Relaxed crystal structures

YSi3O2 (P-3m1), relaxed in r2SCAN:
{"group": "P-3m1", "cell": {"a": 3.787, "c": 15.831}, "sites": [["Y", "2d", "1/3", "2/3", 0.9108], ["O", "2d", "1/3", "2/3", 0.0527], ["O", "2c", 0, 0, 0.169], ["Si", "2c", 0, 0, 0.2739], ["Si", "2d", "1/3", "2/3", 0.3262], ["Si", "2d", "1/3", "2/3", 0.4746]]}

YSi9O2 (P-3m1), relaxed in r2SCAN:
{"group": "P-3m1", "cell": {"a": 3.821, "c": 34.655}, "sites": [["Y", "2d", "1/3", "2/3", 0.9596], ["O", "2d", "1/3", "2/3", 0.024], ["O", "2c", 0, 0, 0.0764], ["Si", "2c", 0, 0, 0.1243], ["Si", "2d", "1/3", "2/3", 0.1478], ["Si", "2d", "1/3", "2/3", 0.2157], ["Si", "2d", "1/3", "2/3", 0.7614], ["Si", "2d", "1/3", "2/3", 0.6934], ["Si", "2c", 0, 0, 0.3296], ["Si", "2c", 0, 0, 0.3976], ["Si", "2d", "1/3", "2/3", 0.4205], ["Si", "2d", "1/3", "2/3", 0.4885]]}

SiO2 (P21), relaxed in r2SCAN:
{"group": "P2_1", "cell": {"a": 8.74, "b": 5.015, "c": 7.395, "beta": 115.41}, "sites": [["Si", "2a", 0.1089, 0.8472, 0.0964], ["Si", "2a", 0.109, 0.8603, 0.5111], ["Si", "2a", 0.3847, 0.8646, 0.9413], ["O", "2a", 0.2683, 0.7747, 0.051], ["O", "2a", 0.0473, 0.1477, 0.023], ["O", "2a", 0.1676, 0.8201, 0.334], ["O", "2a", 0.0377, 0.5839, 0.5565], ["O", "2a", 0.2687, 0.9525, 0.7123], ["O", "2a", 0.5013, 0.6159, 0.9418]]}

YSi3O (P-3m1), relaxed in r2SCAN:
{"group": "P-3m1", "cell": {"a": 3.804, "c": 29.342}, "sites": [["Y", "2d", "1/3", "2/3", 0.9069], ["Y", "2c", 0, 0, 0.19], ["O", "2c", 0, 0, 0.1117], ["O", "2d", "1/3", "2/3", 0.8286], ["Si", "2d", "1/3", "2/3", 0.0165], ["Si", "2d", "1/3", "2/3", 0.2679], ["Si", "2c", 0, 0, 0.2987], ["Si", "2c", 0, 0, 0.3788], ["Si", "2d", "1/3", "2/3", 0.594], ["Si", "2d", "1/3", "2/3", 0.5137]]}

Y4Si12O5 (P-3m1), relaxed in r2SCAN:
{"group": "P-3m1", "cell": {"a": 3.786, "c": 29.853}, "sites": [["Y", "2d", "1/3", "2/3", 0.9533], ["Y", "2d", "1/3", "2/3", 0.1416], ["O", "1a", 0, 0, 0], ["O", "2d", "1/3", "2/3", 0.0652], ["O", "2d", "1/3", "2/3", 0.8769], ["Si", "2c", 0, 0, 0.2184], ["Si", "2d", "1/3", "2/3", 0.2488], ["Si", "2d", "1/3", "2/3", 0.3275], ["Si", "2d", "1/3", "2/3", 0.6455], ["Si", "2d", "1/3", "2/3", 0.5666], ["Si", "2c", 0, 0, 0.4606]]}

YSi3O (P-3m1), relaxed in r2SCAN:
{"group": "P-3m1", "cell": {"a": 3.806, "c": 43.959}, "sites": [["Y", "2d", "1/3", "2/3", 0.0323], ["Y", "2c", 0, 0, 0.1566], ["Y", "2d", "1/3", "2/3", 0.7788], ["O", "2d", "1/3", "2/3", 0.98], ["O", "2d", "1/3", "2/3", 0.831], ["O", "2c", 0, 0, 0.2089], ["Si", "2c", 0, 0, 0.0835], ["Si", "2d", "1/3", "2/3", 0.1055], ["Si", "2d", "1/3", "2/3", 0.2733], ["Si", "2d", "1/3", "2/3", 0.7062], ["Si", "2d", "1/3", "2/3", 0.6527], ["Si", "2c", 0, 0, 0.3654], ["Si", "2c", 0, 0, 0.419], ["Si", "2d", "1/3", "2/3", 0.4373], ["Si", "2d", "1/3", "2/3", 0.4909]]}

Y2Si7O2 (R-3m), relaxed in r2SCAN:
{"group": "R-3m", "cell": {"a": 3.809, "c": 97.179}, "sites": [["Y", "6c", 0, 0, 0.028], ["Y", "6c", 0, 0, 0.2762], ["O", "6c", 0, 0, 0.2995], ["O", "6c", 0, 0, 0.0513], ["Si", "6c", 0, 0, 0.3381], ["Si", "6c", 0, 0, 0.4139], ["Si", "6c", 0, 0, 0.0896], ["Si", "6c", 0, 0, 0.1138], ["Si", "6c", 0, 0, 0.2113], ["Si", "6c", 0, 0, 0.187], ["Si", "6c", 0, 0, 0.4879]]}

Y2Si7O2 (R-3m), relaxed in PBEsol:
{"group": "R-3m", "cell": {"a": 3.793, "c": 96.465}, "sites": [["Y", "6c", 0, 0, 0.0278], ["Y", "6c", 0, 0, 0.2766], ["O", "6c", 0, 0, 0.2998], ["O", "6c", 0, 0, 0.0511], ["Si", "6c", 0, 0, 0.3382], ["Si", "6c", 0, 0, 0.4133], ["Si", "6c", 0, 0, 0.0891], ["Si", "6c", 0, 0, 0.1134], ["Si", "6c", 0, 0, 0.2116], ["Si", "6c", 0, 0, 0.1872], ["Si", "6c", 0, 0, 0.4878]]}

Y2Si7O2 (R-3m), relaxed in r2SCAN:
{"group": "R-3m", "cell": {"a": 3.811, "c": 194.549}, "sites": [["Y", "6c", 0, 0, 0.3474], ["Y", "6c", 0, 0, 0.0286], ["Y", "6c", 0, 0, 0.2766], ["Y", "6c", 0, 0, 0.4046], ["O", "6c", 0, 0, 0.0168], ["O", "6c", 0, 0, 0.3592], ["O", "6c", 0, 0, 0.3928], ["O", "6c", 0, 0, 0.2648], ["Si", "6c", 0, 0, 0.3308], ["Si", "6c", 0, 0, 0.2932], ["Si", "6c", 0, 0, 0.0452], ["Si", "6c", 0, 0, 0.083], ["Si", "6c", 0, 0, 0.421], ["Si", "6c", 0, 0, 0.4331], ["Si", "6c", 0, 0, 0.2295], ["Si", "6c", 0, 0, 0.2174], ["Si", "6c", 0, 0, 0.1201], ["Si", "6c", 0, 0, 0.1322], ["Si", "6c", 0, 0, 0.4696], ["Si", "6c", 0, 0, 0.4817], ["Si", "6c", 0, 0, 0.1808], ["Si", "6c", 0, 0, 0.1687]]}
